Relaxed structures from a DFT study of the aqueous oxidation of the Si-H bond of Si(OSiH3)2(SiH3)-H (a cluster model of silicon's native oxide) by HO2⁻; 3 further explicit waters, multistep oxidation

They can include metastable forms and fragments. Learned potentials proposed many of the starting structures.

The reactants' complex (17 H, 7 O and 4 Si atoms, charge -1, singlet), relaxed in B3LYP-D4 in a continuum of water:
28
pbc="F F F"
Si -2.113 -0.314 -1.877
O -0.708 -0.983 -1.309
Si -0.042 -1.757 -0.017
Si -1.353 -3.617 0.573
O 0.044 -0.696 1.25
Si -0.825 -0.233 2.591
H 1.348 -2.081 -0.394
O 2.332 1.003 0.77
O 1.755 1.875 -0.253
O 1.671 0.493 -2.482
O 3.559 3.759 -0.55
O -0.495 2.827 0.703
H -3.239 -1.241 -1.612
H -2.355 0.976 -1.189
H -1.949 -0.097 -3.33
H -0.698 -4.38 1.667
H -1.526 -4.504 -0.607
H -2.69 -3.161 1.036
H -1.129 -1.441 3.396
H -2.091 0.409 2.17
H 0.014 0.705 3.362
H 0.363 2.442 0.333
H 0.925 -0.113 -2.348
H 1.71 1.02 -1.621
H 2.877 3.022 -0.441
H 4.231 3.389 -1.14
H 1.583 0.417 0.997
H -1.197 2.281 0.321

The products' complex (17 H, 7 O and 4 Si atoms, charge -1, singlet), relaxed in B3LYP-D4 in a continuum of water:
28
pbc="F F F"
Si -2.4 1.5 1.647
O -2.003 -0.019 1.16
Si -0.898 -0.816 0.212
Si -2.091 -2.364 -1.073
O 0.045 -1.682 1.266
Si 1.562 -1.692 1.903
H 1.214 -0.365 -1.57
O -0.031 0.203 -0.656
O 2.025 -0.685 -2.068
O -1.285 1.813 -2.377
O 3.678 0.996 -0.531
O 1.341 2.124 0.571
H -1.411 2.008 2.63
H -2.45 2.428 0.489
H -3.736 1.439 2.286
H -2.885 -3.304 -0.232
H -3.04 -1.673 -1.989
H -1.171 -3.181 -1.913
H 2.569 -1.968 0.851
H 1.873 -0.389 2.542
H 1.617 -2.764 2.926
H 1.899 -0.38 -2.978
H -1.825 2.392 -1.819
H -0.825 1.208 -1.73
H 3.206 0.373 -1.129
H 2.94 1.459 -0.076
H 1.287 1.935 1.52
H 0.794 1.406 0.136

An intermediate (17 H, 7 O and 4 Si atoms, charge -1, singlet), relaxed in B3LYP-D4 in a continuum of water:
28
pbc="F F F"
Si 1.721 0.165 -1.882
O 0.399 -0.157 -0.94
Si 0.381 -0.888 0.602
Si 0.69 0.477 2.509
O 2.158 -1.067 0.579
Si 3.262 -2.245 0.76
H 0.147 -2.36 0.563
O -1.405 -0.599 0.84
O -2.292 -1.42 0.014
O -2.547 1.842 0.951
O -2.013 0.049 -2.26
O -3.211 2.457 -1.604
H 2.653 1.129 -1.251
H 2.457 -1.057 -2.285
H 1.173 0.793 -3.113
H 1.577 1.627 2.161
H 1.423 -0.307 3.547
H -0.501 1.056 3.193
H 4.519 -1.861 0.065
H 2.791 -3.539 0.192
H 3.585 -2.477 2.196
H -2.326 -0.911 -0.84
H -3.286 1.762 1.572
H -2.128 0.939 0.925
H -1.109 0.113 -1.88
H -2.421 0.933 -2.106
H -2.999 2.31 -0.645
H -2.698 3.237 -1.861
